Relaxed structures from a DFT study of these cases:
- P in place of one Sc atom 0.2 Å below the Al/Sc-terminated Al3Sc(111) surface
- P in place of one Sc atom 2.6 Å below the Al/Sc-terminated Al3Sc(111) surface
- P in place of one Sc atom 4.9 Å below the Al/Sc-terminated Al3Sc(111) surface

They can include metastable forms, forms that only their symmetry keeps from distorting, and reference structures, such as a clean host or a free molecule. Many lattices were held, and may come from another functional. Learned potentials proposed many of the starting structures, and made any amorphous part.

A slab (54 Al, 1 P and 17 Sc atoms), relaxed in rev-vdW-DF2 with the first 24 atoms held:
72
Lattice="10.0212 0 0 -5.0106 8.6786 0 0 0 25.3" pbc="T T F"
Sc 3.34 0 5.5
Al 8.351 0 5.5
Al 0.835 1.446 5.5
Al 5.846 1.446 5.5
Sc -1.67 2.893 5.5
Al 3.34 2.893 5.5
Al 0.835 4.339 5.5
Al 5.846 4.339 5.5
Al -1.67 5.786 5.5
Sc 3.34 5.786 5.5
Al -4.176 7.232 5.5
Al 0.835 7.232 5.5
Al 1.67 0 7.862
Sc 6.681 0 7.862
Al -0.835 1.446 7.862
Al 4.176 1.446 7.862
Sc 1.67 2.893 7.862
Al 6.681 2.893 7.862
Al -0.835 4.339 7.862
Al 4.175 4.339 7.862
Sc -3.34 5.786 7.862
Al 1.67 5.786 7.862
Al -0.835 7.232 7.862
Al 4.175 7.232 7.862
Sc 0.001 0.006 10.242
Al 5.021 0.005 10.248
Al 7.516 1.449 10.238
Al 2.506 1.453 10.243
Al 0.009 2.895 10.234
Al -2.506 4.344 10.237
Al 2.508 4.342 10.231
Sc 0.002 5.793 10.24
Al 5.02 5.787 10.236
Al -2.501 7.236 10.233
Al 2.499 7.248 10.24
Sc 5.015 2.894 10.255
Al 8.335 0.011 12.616
Al 0.844 1.435 12.608
Al 5.849 1.462 12.646
Sc -1.657 2.894 12.615
Al 3.331 2.907 12.599
Al 0.845 4.339 12.586
Al 5.841 4.343 12.608
Al -1.669 5.781 12.598
Sc 3.336 5.8 12.592
Al 0.839 7.24 12.624
Al 5.844 7.231 12.59
Sc -1.656 8.674 12.634
Sc 1.637 2.892 14.925
Sc -3.327 5.801 14.927
Al 1.707 0.003 15.007
Sc 6.666 0.001 14.992
Al 9.164 1.449 15.007
Al 4.15 1.52 15.03
Al -0.843 4.318 14.972
Al 4.168 4.344 15.024
Al 1.71 5.778 14.983
Al -0.841 7.244 15.033
Al 4.163 7.209 14.992
Al 6.662 2.931 15.07
P 5.311 1.918 17.245
Al -2.449 4.327 17.336
Sc 0.039 5.684 17.282
Al 4.984 5.737 17.347
Sc -4.981 8.634 17.282
Al 2.499 1.439 17.383
Al 2.593 4.307 17.363
Al 7.68 1.384 17.505
Al -0.002 2.852 17.521
Al 2.557 7.134 17.505
Al -2.49 7.178 17.539
Al 0.024 8.313 17.636

A slab (54 Al, 1 P and 17 Sc atoms), relaxed in rev-vdW-DF2 with the first 24 atoms held:
72
Lattice="10.0212 0 0 -5.0106 8.6786 0 0 0 25.3" pbc="T T F"
Sc 3.34 0 5.5
Al 8.351 0 5.5
Al 0.835 1.446 5.5
Al 5.846 1.446 5.5
Sc -1.67 2.893 5.5
Al 3.34 2.893 5.5
Al 0.835 4.339 5.5
Al 5.846 4.339 5.5
Al -1.67 5.786 5.5
Sc 3.34 5.786 5.5
Al -4.176 7.232 5.5
Al 0.835 7.232 5.5
Al 1.67 0 7.862
Sc 6.681 0 7.862
Al -0.835 1.446 7.862
Al 4.176 1.446 7.862
Sc 1.67 2.893 7.862
Al 6.681 2.893 7.862
Al -0.835 4.339 7.862
Al 4.175 4.339 7.862
Sc -3.34 5.786 7.862
Al 1.67 5.786 7.862
Al -0.835 7.232 7.862
Al 4.175 7.232 7.862
Sc 0.007 0 10.24
Al 5.022 0.004 10.234
Al 7.52 1.449 10.238
Al 2.502 1.459 10.235
Al 0.005 2.897 10.234
Al -2.505 4.344 10.246
Al 2.506 4.344 10.237
Sc -0.002 5.791 10.239
Al 5.015 5.788 10.245
Al -2.508 7.227 10.236
Al 2.507 7.24 10.233
Sc 5.012 2.896 10.26
Al 8.356 0.015 12.593
Al 0.838 1.449 12.594
Al 5.848 1.438 12.598
Sc -1.668 2.912 12.626
Al 3.332 2.891 12.601
Al 0.845 4.349 12.594
Al -1.683 5.783 12.615
Sc 3.354 5.796 12.624
Al 0.835 7.236 12.592
Al 5.85 7.218 12.616
Sc -1.674 8.673 12.586
Al 5.836 4.325 12.664
Sc 1.654 2.905 14.931
Sc 1.693 8.666 14.93
Al 1.711 0.017 14.982
Al -0.842 1.484 14.981
Al 4.183 1.456 15.018
Al 6.65 2.848 15.042
Al -0.84 4.352 15.023
Sc -3.331 5.794 14.998
Al 1.705 5.798 14.974
Al 4.191 7.228 15.022
Al -0.841 7.279 14.98
Al 4.155 4.296 15.066
P 5.577 3.77 17.239
Sc 0.04 0.094 17.276
Al 5.004 0.08 17.33
Al 2.57 1.474 17.332
Sc 0.065 5.88 17.27
Al 7.562 1.467 17.374
Al 2.483 4.405 17.371
Al 0.019 2.967 17.497
Al 2.556 7.281 17.503
Al -2.44 7.351 17.536
Al -2.236 4.521 17.592
Al 5.015 6.065 17.556

A slab (54 Al, 1 P and 17 Sc atoms), relaxed in rev-vdW-DF2 with the first 24 atoms held:
72
Lattice="10.0212 0 0 -5.0106 8.6786 0 0 0 25.3" pbc="T T F"
Sc 3.34 0 5.5
Al 8.351 0 5.5
Al 0.835 1.446 5.5
Al 5.846 1.446 5.5
Sc -1.67 2.893 5.5
Al 3.34 2.893 5.5
Al 0.835 4.339 5.5
Al 5.846 4.339 5.5
Al -1.67 5.786 5.5
Sc 3.34 5.786 5.5
Al -4.176 7.232 5.5
Al 0.835 7.232 5.5
Al 1.67 0 7.862
Sc 6.681 0 7.862
Al -0.835 1.446 7.862
Al 4.176 1.446 7.862
Sc 1.67 2.893 7.862
Al 6.681 2.893 7.862
Al -0.835 4.339 7.862
Al 4.175 4.339 7.862
Sc -3.34 5.786 7.862
Al 1.67 5.786 7.862
Al -0.835 7.232 7.862
Al 4.175 7.232 7.862
Sc -0.001 0.008 10.24
Al 7.508 1.444 10.237
Al 2.498 1.454 10.24
Al 0.007 2.898 10.239
Sc 5.01 2.888 10.243
Al -2.507 4.345 10.243
Al 2.513 4.336 10.235
Sc 0.007 5.788 10.217
Al -2.505 7.233 10.241
Al 2.507 7.235 10.237
Al 0.006 8.676 10.24
Al 5.022 5.784 10.26
Sc 3.335 0.032 12.597
Al 0.825 1.436 12.633
Al 5.842 1.455 12.63
Al 3.344 2.907 12.629
Sc 8.34 2.865 12.599
Al 0.819 4.345 12.599
Al -1.727 5.783 12.622
Sc 3.325 5.783 12.616
Al 0.824 7.22 12.6
Al 3.341 8.661 12.624
Al 5.871 4.37 12.69
Al -4.149 7.198 12.675
Al -0.835 4.263 14.917
Al -0.834 7.307 14.918
Al 9.135 1.477 15.037
Sc 1.65 2.905 14.97
Al 6.665 2.972 15.029
Al 4.226 4.38 15.023
Al 1.704 5.781 15.004
Al 4.238 7.171 15.019
Al -3.349 8.595 15.016
Sc 1.656 8.655 14.976
Al 4.119 1.405 15.05
P -2.512 5.78 15.799
Sc -0.071 5.784 17.233
Sc 9.985 0.013 17.329
Sc 4.968 2.86 17.338
Al 4.952 0.004 17.499
Al 2.477 1.444 17.493
Al 7.478 1.439 17.51
Al -0.058 2.883 17.503
Al 2.51 4.355 17.495
Al 5.058 5.769 17.468
Al 2.511 7.189 17.456
Al 7.497 4.272 17.836
Al -2.516 7.285 17.864

A slab (54 Al, 1 P and 17 Sc atoms), relaxed in rev-vdW-DF2 with the first 24 atoms held:
72
Lattice="10.0212 0 0 -5.0106 8.6786 0 0 0 25.3" pbc="T T F"
Sc 3.34 0 5.5
Al 8.351 0 5.5
Al 0.835 1.446 5.5
Al 5.846 1.446 5.5
Sc -1.67 2.893 5.5
Al 3.34 2.893 5.5
Al 0.835 4.339 5.5
Al 5.846 4.339 5.5
Al -1.67 5.786 5.5
Sc 3.34 5.786 5.5
Al -4.176 7.232 5.5
Al 0.835 7.232 5.5
Al 1.67 0 7.862
Sc 6.681 0 7.862
Al -0.835 1.446 7.862
Al 4.176 1.446 7.862
Sc 1.67 2.893 7.862
Al 6.681 2.893 7.862
Al -0.835 4.339 7.862
Al 4.175 4.339 7.862
Sc -3.34 5.786 7.862
Al 1.67 5.786 7.862
Al -0.835 7.232 7.862
Al 4.175 7.232 7.862
Sc -0.003 0.01 10.215
Al 2.5 1.449 10.239
Al 7.526 1.45 10.25
Al 0.004 2.891 10.25
Sc 5.018 2.879 10.242
Al 2.519 4.333 10.238
Sc 0.016 5.78 10.244
Al 5.017 5.795 10.238
Al -2.514 7.24 10.232
Al 2.513 7.24 10.238
Al 0.011 8.671 10.24
Al -2.506 4.348 10.25
Sc 3.363 0.023 12.61
Al 0.831 1.418 12.604
Al 5.858 1.43 12.619
Al 3.359 2.884 12.63
Al 0.852 4.318 12.617
Al 5.777 4.358 12.582
Sc 3.315 5.782 12.617
Al -1.654 5.857 12.562
Al -4.165 7.22 12.639
Al 0.837 7.207 12.635
Al 3.366 8.672 12.594
Sc -1.67 2.91 12.67
P -2.851 4.983 14.514
Sc 1.697 2.83 14.938
Sc 1.71 8.622 14.945
Al -0.82 1.42 15.038
Al 4.165 1.376 15.041
Al 4.219 4.345 15.033
Al 1.747 5.759 15.041
Al 4.284 7.135 15.013
Al -0.872 7.217 15.042
Al -3.309 8.547 15.003
Al 6.652 2.713 15.094
Al -0.66 4.257 15.108
Sc -4.991 8.65 17.33
Sc 4.984 2.834 17.355
Al -2.503 4.339 17.401
Al 5.032 5.747 17.415
Sc 0.069 5.786 17.363
Al -2.479 7.21 17.444
Al 2.52 1.385 17.484
Al 7.536 1.439 17.521
Al 0.015 2.872 17.517
Al 2.515 4.302 17.54
Al 2.563 7.183 17.492
Al 0.032 8.66 17.515

A slab (54 Al, 1 P and 17 Sc atoms), relaxed in rev-vdW-DF2 with the first 24 atoms held:
72
Lattice="10.0212 0 0 -5.0106 8.6786 0 0 0 25.3" pbc="T T F"
Sc 3.34 0 5.5
Al 8.351 0 5.5
Al 0.835 1.446 5.5
Al 5.846 1.446 5.5
Sc -1.67 2.893 5.5
Al 3.34 2.893 5.5
Al 0.835 4.339 5.5
Al 5.846 4.339 5.5
Al -1.67 5.786 5.5
Sc 3.34 5.786 5.5
Al -4.176 7.232 5.5
Al 0.835 7.232 5.5
Al 1.67 0 7.862
Sc 6.681 0 7.862
Al -0.835 1.446 7.862
Al 4.176 1.446 7.862
Sc 1.67 2.893 7.862
Al 6.681 2.893 7.862
Al -0.835 4.339 7.862
Al 4.175 4.339 7.862
Sc -3.34 5.786 7.862
Al 1.67 5.786 7.862
Al -0.835 7.232 7.862
Al 4.175 7.232 7.862
Al 4.967 0 10.246
Sc 10.004 0.001 10.239
Al 7.508 1.446 10.226
Sc 5.006 2.925 10.217
Sc -0.008 5.757 10.218
Al 2.495 7.238 10.233
Al 2.528 1.41 10.31
Al 0.003 2.875 10.255
Al 2.503 4.341 10.254
Al 7.51 4.345 10.255
Al 5.018 5.803 10.262
Al -2.483 7.269 10.305
Al 5.861 1.516 12.526
Al 0.843 7.157 12.531
Al 0.89 1.398 12.627
Al 3.303 2.834 12.61
Sc 8.338 2.873 12.638
Al 0.798 4.337 12.627
Al 5.808 4.332 12.632
Al -1.716 5.836 12.618
Sc 3.319 5.803 12.643
Al -4.12 7.269 12.629
Al 3.335 8.674 12.612
P 4.112 0 13.298
Sc 1.579 8.663 14.911
Al 9.125 1.448 15.045
Sc 1.598 2.917 14.973
Al 6.672 2.881 15.031
Al -0.894 4.306 15.029
Al 4.115 4.355 15.02
Sc 6.611 5.746 14.973
Al 1.666 5.778 15.034
Al -3.373 8.669 14.981
Al 4.118 7.214 15.056
Al 4.068 1.517 15.164
Al -0.944 7.153 15.162
Sc 5.005 2.904 17.339
Sc -0.003 5.764 17.343
Sc 4.971 8.675 17.34
Al 2.481 1.427 17.522
Al -0.056 2.865 17.51
Al 7.516 4.312 17.507
Al 2.513 4.358 17.545
Al 4.955 5.802 17.516
Al -2.526 7.247 17.547
Al 2.485 7.226 17.527
Al 7.496 1.446 17.552
Al -0.031 8.672 17.564

A slab (54 Al, 1 P and 17 Sc atoms), relaxed in rev-vdW-DF2 with the first 24 atoms held:
72
Lattice="10.0212 0 0 -5.0106 8.6786 0 0 0 25.3" pbc="T T F"
Sc 3.34 0 5.5
Al 8.351 0 5.5
Al 0.835 1.446 5.5
Al 5.846 1.446 5.5
Sc -1.67 2.893 5.5
Al 3.34 2.893 5.5
Al 0.835 4.339 5.5
Al 5.846 4.339 5.5
Al -1.67 5.786 5.5
Sc 3.34 5.786 5.5
Al -4.176 7.232 5.5
Al 0.835 7.232 5.5
Al 1.67 0 7.862
Sc 6.681 0 7.862
Al -0.835 1.446 7.862
Al 4.176 1.446 7.862
Sc 1.67 2.893 7.862
Al 6.681 2.893 7.862
Al -0.835 4.339 7.862
Al 4.175 4.339 7.862
Sc -3.34 5.786 7.862
Al 1.67 5.786 7.862
Al -0.835 7.232 7.862
Al 4.175 7.232 7.862
Sc 9.99 0.007 10.239
Al 5.082 0.078 10.162
Al 0.019 2.895 10.245
Sc 5.025 2.924 10.24
Al 2.498 4.329 10.241
Al -2.606 7.225 10.174
Al 2.505 1.441 10.279
Al 7.524 1.449 10.265
Al -2.504 4.339 10.257
Sc -0.011 5.813 10.289
Al 5.006 5.784 10.274
Al 2.513 7.229 10.253
P -1.224 7.944 12.017
Al 0.931 1.373 12.614
Al 5.812 1.416 12.644
Al 3.35 2.776 12.608
Sc -1.636 2.877 12.629
Al 0.854 4.298 12.641
Al 5.844 4.317 12.629
Sc 3.335 5.741 12.632
Al -4.132 7.235 12.643
Al 3.36 8.666 12.627
Al -1.705 5.687 12.732
Al 0.937 7.196 12.734
Al -3.251 8.623 14.949
Al 4.176 1.342 14.97
Al -0.806 1.433 15.024
Sc 1.694 2.853 14.974
Al 6.741 2.855 15.029
Al 4.168 4.303 15.017
Sc 6.665 5.724 15.018
Al 4.169 7.156 15.043
Sc 1.724 8.663 15.022
Al -0.817 4.279 15.079
Al 1.708 5.737 15.08
Al -0.841 7.236 15.08
Sc 5.04 2.845 17.303
Sc 5.032 8.623 17.307
Sc 0.029 5.723 17.387
Al 2.553 1.364 17.473
Al 0.012 2.833 17.533
Al 7.555 4.268 17.542
Al 4.998 5.739 17.523
Al 0.016 8.629 17.547
Al 7.552 1.432 17.562
Al 2.547 4.292 17.562
Al -2.471 7.192 17.569
Al 2.54 7.161 17.552
